Relaxed structures from a DFT study of these cases:
- Pt in place of one Co atom 0.1 Å below the Co/Si-terminated CoSi(100) surface
- Pt in place of one Co atom 0.9 Å below the Co/Si-terminated CoSi(100) surface
- Pt in place of one Co atom 3.0 Å below the Co/Si-terminated CoSi(100) surface
- Pt in place of one Co atom 4.3 Å below the Co/Si-terminated CoSi(100) surface

They can include metastable forms, forms that only their symmetry keeps from distorting, and reference structures, such as a clean host or a free molecule. Many lattices were held, and may come from another functional. Learned potentials proposed many of the starting structures, and made any amorphous part.

A slab (39 Co, 1 Pt and 40 Si atoms), relaxed in rev-vdW-DF2 with the first 24 atoms held:
80
Lattice="8.833 0 0 0 8.833 0 0 0 23.3" pbc="T T F"
Co 3.776 1.568 5.5
Co 8.193 1.568 5.5
Co 3.776 5.985 5.5
Co 8.193 5.985 5.5
Si 2.903 3.722 5.555
Si 7.319 3.722 5.555
Si 2.903 8.139 5.555
Si 7.319 8.139 5.555
Si 1.514 1.514 6.374
Si 5.93 1.514 6.374
Co 0.64 3.776 6.428
Co 5.056 3.776 6.428
Si 1.514 5.93 6.374
Si 5.93 5.93 6.374
Co 0.64 8.193 6.428
Co 5.056 8.193 6.428
Co 2.848 2.848 7.708
Co 7.265 2.848 7.708
Co 2.848 7.265 7.708
Co 7.265 7.265 7.708
Si 3.722 0.695 7.763
Si 8.139 0.695 7.763
Si 3.722 5.111 7.763
Si 8.139 5.111 7.763
Co 1.575 0.631 8.63
Co 5.991 0.633 8.632
Si 0.687 2.892 8.564
Si 5.104 2.892 8.566
Co 1.576 5.049 8.632
Co 5.992 5.048 8.633
Si 0.687 7.308 8.565
Si 5.104 7.309 8.565
Co 3.774 1.556 9.925
Co 8.192 1.554 9.924
Co 3.774 5.971 9.922
Co 8.193 5.97 9.923
Si 2.905 3.709 9.973
Si 7.319 3.709 9.974
Si 2.902 8.125 9.972
Si 7.318 8.124 9.971
Si 1.517 1.5 10.78
Si 5.931 1.505 10.787
Co 0.644 3.759 10.822
Co 5.061 3.757 10.831
Si 1.513 5.921 10.787
Si 5.928 5.921 10.784
Co 0.64 8.173 10.829
Co 5.057 8.178 10.827
Co 2.845 2.846 12.135
Co 7.267 2.844 12.135
Co 2.839 7.263 12.124
Co 7.252 7.253 12.121
Si 3.722 0.673 12.192
Si 8.133 0.659 12.19
Si 3.726 5.1 12.183
Si 8.143 5.094 12.195
Co 1.566 0.644 13.012
Co 5.984 0.65 13.013
Si 0.691 2.856 12.957
Si 5.115 2.89 13
Co 1.573 5.055 13.01
Co 5.984 5.071 13.015
Si 0.688 7.3 12.996
Si 5.106 7.315 12.999
Co 3.727 1.563 14.317
Co 8.155 1.553 14.305
Co 3.726 5.986 14.313
Co 8.134 5.991 14.32
Si 2.976 3.743 14.471
Si 7.262 3.715 14.492
Si 2.892 8.162 14.539
Si 7.298 8.151 14.536
Co 5.114 3.786 15.139
Co 0.658 8.189 15.112
Co 5.09 8.202 15.111
Si 1.509 1.473 15.226
Si 5.89 1.571 15.185
Si 5.886 6.011 15.181
Si 1.507 6.083 15.199
Pt 0.689 3.784 15.309

A slab (39 Co, 1 Pt and 40 Si atoms), relaxed in rev-vdW-DF2 with the first 24 atoms held:
80
Lattice="8.833 0 0 0 8.833 0 0 0 23.3" pbc="T T F"
Co 3.776 1.568 5.5
Co 8.193 1.568 5.5
Co 3.776 5.985 5.5
Co 8.193 5.985 5.5
Si 2.903 3.722 5.555
Si 7.319 3.722 5.555
Si 2.903 8.139 5.555
Si 7.319 8.139 5.555
Si 1.514 1.514 6.374
Si 5.93 1.514 6.374
Co 0.64 3.776 6.428
Co 5.056 3.776 6.428
Si 1.514 5.93 6.374
Si 5.93 5.93 6.374
Co 0.64 8.193 6.428
Co 5.056 8.193 6.428
Co 2.848 2.848 7.708
Co 7.265 2.848 7.708
Co 2.848 7.265 7.708
Co 7.265 7.265 7.708
Si 3.722 0.695 7.763
Si 8.139 0.695 7.763
Si 3.722 5.111 7.763
Si 8.139 5.111 7.763
Co 1.575 0.632 8.635
Co 5.993 0.632 8.631
Si 0.689 2.892 8.567
Si 5.105 2.893 8.564
Co 1.575 5.048 8.633
Co 5.992 5.049 8.631
Si 0.688 7.309 8.566
Si 5.104 7.309 8.566
Co 3.774 1.554 9.917
Co 8.195 1.553 9.922
Co 3.773 5.97 9.925
Co 8.196 5.971 9.92
Si 2.9 3.709 9.974
Si 7.323 3.71 9.969
Si 2.901 8.119 9.971
Si 7.323 8.126 9.971
Si 1.506 1.505 10.798
Si 5.928 1.507 10.785
Co 0.643 3.759 10.834
Co 5.058 3.764 10.824
Si 1.516 5.919 10.793
Si 5.929 5.924 10.783
Co 0.645 8.173 10.833
Co 5.064 8.175 10.827
Co 2.852 2.837 12.116
Co 7.27 2.838 12.115
Co 2.841 7.259 12.138
Co 7.258 7.257 12.12
Si 3.707 0.658 12.154
Si 8.142 0.67 12.189
Si 3.72 5.083 12.204
Si 8.147 5.09 12.188
Co 1.558 0.642 13.046
Co 5.984 0.663 13.015
Si 0.711 2.896 13.022
Si 5.146 2.925 12.985
Co 1.573 5.057 13.028
Co 5.995 5.079 13.006
Si 0.691 7.308 13.007
Si 5.112 7.321 13.004
Co 8.137 1.566 14.299
Co 3.739 5.984 14.319
Co 8.137 5.984 14.303
Pt 3.685 1.567 14.473
Si 7.299 3.742 14.51
Si 7.297 8.147 14.512
Si 2.848 8.052 14.579
Si 2.843 3.869 14.689
Co 0.637 3.783 15.147
Co 5.108 3.806 15.119
Co 0.647 8.189 15.138
Co 5.109 8.177 15.136
Si 6.002 1.583 15.245
Si 1.426 5.985 15.222
Si 5.899 6.002 15.174
Si 1.344 1.581 15.298

A slab (39 Co, 1 Pt and 40 Si atoms), relaxed in rev-vdW-DF2 with the first 24 atoms held:
80
Lattice="8.833 0 0 0 8.833 0 0 0 23.3" pbc="T T F"
Co 3.776 1.568 5.5
Co 8.193 1.568 5.5
Co 3.776 5.985 5.5
Co 8.193 5.985 5.5
Si 2.903 3.722 5.555
Si 7.319 3.722 5.555
Si 2.903 8.139 5.555
Si 7.319 8.139 5.555
Si 1.514 1.514 6.374
Si 5.93 1.514 6.374
Co 0.64 3.776 6.428
Co 5.056 3.776 6.428
Si 1.514 5.93 6.374
Si 5.93 5.93 6.374
Co 0.64 8.193 6.428
Co 5.056 8.193 6.428
Co 2.848 2.848 7.708
Co 7.265 2.848 7.708
Co 2.848 7.265 7.708
Co 7.265 7.265 7.708
Si 3.722 0.695 7.763
Si 8.139 0.695 7.763
Si 3.722 5.111 7.763
Si 8.139 5.111 7.763
Co 1.576 0.634 8.634
Co 5.982 0.641 8.634
Si 0.687 2.893 8.568
Si 5.102 2.888 8.567
Co 1.576 5.045 8.635
Co 5.99 5.036 8.622
Si 0.696 7.303 8.571
Si 5.102 7.308 8.569
Co 3.775 1.555 9.929
Co 8.2 1.557 9.934
Co 3.759 5.966 9.92
Co 8.192 5.957 9.917
Si 7.357 8.159 9.896
Si 2.9 3.707 9.983
Si 7.32 3.709 9.987
Si 2.901 8.128 9.978
Si 1.529 1.512 10.795
Si 5.931 1.499 10.805
Co 5.051 3.738 10.841
Co 0.65 3.757 10.845
Si 1.506 5.919 10.802
Si 5.877 5.865 10.752
Co 0.666 8.191 10.846
Co 5.046 8.175 10.826
Co 2.853 2.844 12.145
Co 2.852 7.255 12.129
Si 3.739 0.687 12.209
Si 8.2 0.76 12.234
Co 7.262 2.842 12.15
Si 3.734 5.091 12.217
Pt 7.265 7.27 12.168
Si 8.182 4.995 12.281
Co 1.599 0.662 13.046
Si 0.728 2.894 13.047
Si 5.116 2.898 13.034
Co 5.978 5.05 13.048
Co 5.995 0.674 13.064
Co 1.588 5.072 13.053
Si 0.792 7.322 13.087
Si 5.01 7.36 13.071
Co 3.739 1.575 14.345
Co 8.158 1.582 14.372
Co 3.727 5.983 14.359
Co 8.171 5.992 14.387
Si 2.908 3.739 14.57
Si 7.32 3.75 14.599
Si 2.901 8.176 14.623
Si 7.317 8.196 14.737
Si 1.492 1.599 15.22
Si 5.895 1.6 15.22
Co 0.697 3.795 15.152
Co 5.105 3.793 15.157
Si 1.493 6.004 15.24
Si 5.895 6.011 15.207
Co 0.701 8.22 15.17
Co 5.097 8.218 15.173

A slab (39 Co, 1 Pt and 40 Si atoms), relaxed in rev-vdW-DF2 with the first 24 atoms held:
80
Lattice="8.833 0 0 0 8.833 0 0 0 23.3" pbc="T T F"
Co 3.776 1.568 5.5
Co 8.193 1.568 5.5
Co 3.776 5.985 5.5
Co 8.193 5.985 5.5
Si 2.903 3.722 5.555
Si 7.319 3.722 5.555
Si 2.903 8.139 5.555
Si 7.319 8.139 5.555
Si 1.514 1.514 6.374
Si 5.93 1.514 6.374
Co 0.64 3.776 6.428
Co 5.056 3.776 6.428
Si 1.514 5.93 6.374
Si 5.93 5.93 6.374
Co 0.64 8.193 6.428
Co 5.056 8.193 6.428
Co 2.848 2.848 7.708
Co 7.265 2.848 7.708
Co 2.848 7.265 7.708
Co 7.265 7.265 7.708
Si 3.722 0.695 7.763
Si 8.139 0.695 7.763
Si 3.722 5.111 7.763
Si 8.139 5.111 7.763
Si 5.101 7.263 8.499
Co 1.567 0.641 8.634
Co 6 0.634 8.627
Si 0.689 2.894 8.572
Si 5.096 2.89 8.565
Co 5.992 5.04 8.635
Co 1.572 5.05 8.64
Si 0.683 7.296 8.555
Co 3.755 1.577 9.937
Co 8.196 1.556 9.938
Co 3.772 5.95 9.931
Co 8.204 5.959 9.94
Si 7.403 8.125 9.944
Si 2.893 3.714 9.992
Si 7.341 3.712 9.978
Si 2.798 8.087 9.958
Si 1.513 1.511 10.816
Si 5.962 1.609 10.776
Si 5.98 5.835 10.812
Si 1.515 5.912 10.822
Co 0.642 3.76 10.855
Co 5.049 3.76 10.857
Co 0.643 8.18 10.864
Pt 5.049 8.182 10.862
Si 8.127 0.681 12.232
Co 2.828 2.865 12.164
Co 7.26 2.856 12.166
Si 3.721 5.103 12.234
Si 8.15 5.088 12.24
Co 7.274 7.247 12.154
Co 2.814 7.265 12.181
Si 3.664 0.739 12.306
Si 0.683 2.907 13.042
Si 5.099 2.904 13.047
Si 0.681 7.321 13.047
Co 1.539 0.666 13.068
Co 5.979 0.675 13.075
Co 1.567 5.072 13.059
Co 5.989 5.071 13.064
Si 5.154 7.283 13.147
Co 3.716 1.587 14.398
Co 8.136 1.581 14.357
Co 3.716 5.987 14.364
Co 8.134 5.996 14.36
Si 7.301 3.749 14.587
Si 2.883 3.752 14.589
Si 2.893 8.166 14.582
Si 7.309 8.171 14.587
Si 1.455 1.604 15.229
Si 5.887 1.606 15.232
Co 0.668 3.802 15.157
Co 5.086 3.798 15.163
Si 1.461 6.015 15.219
Co 0.675 8.215 15.162
Co 5.098 8.217 15.195
Si 5.885 5.993 15.265
